Relaxed structures from a DFT study of F on O's site next to Li on Zn's site in InGaZnO4 (P2/m); Ga and Zn ordered in rows, on the O site with 3 In and 1 Zn at a mean 2.12 Å

They can include metastable forms, forms that only their symmetry keeps from distorting, and reference structures, such as a clean host or a free molecule. Many lattices were held, and may come from another functional. Learned potentials proposed many of the starting structures, and made any amorphous part.

A supercell with the defect (1 F, 24 Ga, 24 In, 1 Li, 95 O and 23 Zn atoms, charge +1, net moment 1 μB), relaxed in HSE06:
168
Lattice="-6.6269 -7.6318 8.5523 -6.6422 7.5823 -8.6074 -3.3892 -9.5682 -8.6349" pbc="T T T"
O -9.993 -1.961 -14.955
O -13.334 -5.793 -12.83
O -6.698 -5.777 -12.792
O -8.364 -2.917 -12.819
O -10.007 -0.073 -12.82
O -10.023 -5.769 -12.696
O -11.659 -2.929 -12.661
O -8.308 2.844 -12.638
In -11.675 -4.842 -11.654
In -8.364 -4.814 -11.705
In -9.996 -1.966 -11.69
In -6.696 -1.955 -11.681
In -8.342 0.892 -11.687
O -11.707 -6.761 -10.69
O -6.725 -3.871 -10.68
O -8.366 -1.018 -10.672
O -8.369 -6.721 -10.574
O -10.009 -3.87 -10.562
Zn -11.691 -6.735 -8.697
Zn -5.005 -6.728 -8.68
Zn -6.688 -3.86 -8.693
Zn -8.334 -1.01 -8.688
Ga -13.383 -9.619 -8.639
Ga -6.809 -9.535 -8.635
Ga -8.388 -6.711 -8.629
Ga -10.025 -3.877 -8.617
Ga -5.03 -1.009 -8.595
Ga -6.671 1.826 -8.588
Ga -8.327 4.6 -8.596
Li -16.571 -9.565 -8.537
O -13.403 -7.732 -8.468
O -6.772 -7.679 -8.447
O -8.411 -4.841 -8.417
O -10.061 -1.993 -8.404
O -6.701 3.707 -8.395
O -9.976 -7.649 -8.322
O -11.629 -4.793 -8.317
O -4.982 -4.778 -8.307
O -6.63 -1.925 -8.292
O -8.282 0.928 -8.276
O -13.372 -9.61 -6.476
O -6.692 -9.628 -6.547
O -15.012 -6.762 -6.462
O -8.384 -6.754 -6.465
O -10.038 -3.9 -6.459
O -8.353 4.745 -6.506
O -9.942 -9.547 -6.367
O -11.601 -6.689 -6.362
O -3.403 -3.881 -6.433
O -11.68 -1.037 -6.415
O -5.057 -1.011 -6.427
O -6.7 1.841 -6.415
O -4.978 -6.672 -6.338
O -13.248 -3.826 -6.321
O -6.614 -3.819 -6.337
O -8.257 -0.964 -6.33
O -9.918 1.888 -6.297
O -4.925 4.755 -6.295
Ga -14.982 -10.546 -6.241
Ga -8.335 -10.522 -6.174
Ga -9.99 -7.663 -6.164
Ga -3.353 -7.649 -6.189
Zn -11.675 -10.533 -6.101
Zn -13.317 -7.683 -6.089
Zn -6.678 -7.663 -6.081
Ga -11.637 -4.81 -6.147
Zn -8.328 -4.813 -6.073
Ga -5.007 -4.795 -6.143
Zn -9.965 -1.965 -6.084
Ga -6.651 -1.94 -6.134
Zn -3.358 -1.944 -6.074
Ga -8.299 0.913 -6.122
Zn -5.01 -10.506 -5.984
Zn -4.989 0.921 -6.031
Zn -6.637 3.78 -6.043
O -8.323 -10.51 -4.24
O -9.998 -7.671 -4.221
O -11.644 -4.814 -4.2
O -5.017 -4.801 -4.192
O -13.284 -1.921 -4.158
O -6.659 -1.949 -4.184
O -8.319 0.908 -4.175
O -9.992 -13.328 -4.134
O -11.64 -10.515 -4.115
O -13.285 -7.664 -4.102
O -6.658 -7.672 -4.099
O -8.299 -4.806 -4.085
O -9.917 -1.969 -4.092
O -3.359 -1.942 -4.072
O -11.661 0.879 -4.018
O -4.946 0.931 -4.035
In -11.673 -12.421 -3.111
In -8.344 -12.41 -3.107
In -10 -9.572 -3.113
In -6.682 -9.562 -3.062
In -11.646 -6.728 -3.091
In -8.328 -6.72 -3.102
In -5.011 -6.713 -3.104
In -13.285 -3.876 -3.075
In -9.965 -3.877 -3.077
In -6.664 -3.857 -3.073
In -3.366 -3.851 -3.061
In -11.562 -1.044 -3.115
In -8.299 -0.999 -3.063
In -5.012 -0.991 -3.062
In -1.727 -0.997 -3.143
In -9.96 1.862 -3.057
In -6.642 1.879 -3.062
In -3.321 1.903 -3.032
O -11.675 -14.363 -2.126
O -6.714 -11.479 -2.08
O -8.36 -8.63 -2.09
O -9.996 -5.788 -2.085
O -3.374 -5.763 -2.071
O -11.648 -2.908 -2.085
O -5.019 -2.903 -2.056
O -6.663 -0.038 -2.063
O -8.37 -14.332 -2.005
O -9.994 -11.47 -1.99
O -11.646 -8.632 -1.981
O -5.015 -8.603 -1.955
O -13.303 -5.778 -1.976
O -6.66 -5.768 -1.961
O -9.977 -0.055 -1.966
O -8.308 -2.906 -1.948
O -1.675 -2.818 -1.908
O -3.277 -0.038 -1.92
Zn -6.691 -11.464 -0.091
Zn -8.332 -8.616 -0.113
Zn -9.971 -5.768 -0.102
Zn -3.353 -5.776 -0.09
Zn -11.619 -2.876 -0.089
Zn -4.999 -2.891 -0.074
Zn -6.676 -0.015 -0.074
Ga -8.375 -14.347 -0.04
Ga -10.006 -11.494 -0.043
Ga -5.026 -8.611 -0.019
Ga -6.672 -5.763 -0.027
Ga -8.33 -2.903 -0.004
O -1.758 -1.018 0.127
O -8.394 -12.461 0.159
O -10.039 -9.607 0.182
O -11.685 -6.759 0.174
O -5.069 -6.737 0.211
O -6.714 -3.887 0.201
O -8.37 -1.018 0.18
O -9.949 -15.257 0.28
O -6.627 -9.522 0.312
O -8.262 -6.688 0.317
O -9.924 -3.84 0.295
O -3.297 -3.842 0.311
O -11.564 -0.97 0.313
O -4.964 -0.942 0.299
O -8.346 -2.903 2.137
O -6.685 -5.763 2.193
O -4.905 -2.83 2.249
O -8.253 -8.573 2.314
O -9.887 -5.727 2.285
Ga -9.937 -3.838 2.448
Zn -8.323 -12.417 2.523
Ga -6.636 -9.533 2.457
Ga -8.277 -6.69 2.452
Zn -6.637 -3.813 2.511
Ga -3.307 -3.81 2.476
Zn -4.988 -6.687 2.559
O -8.254 -6.709 4.444
In -6.632 -5.65 5.48
F -6.691 -7.665 6.636
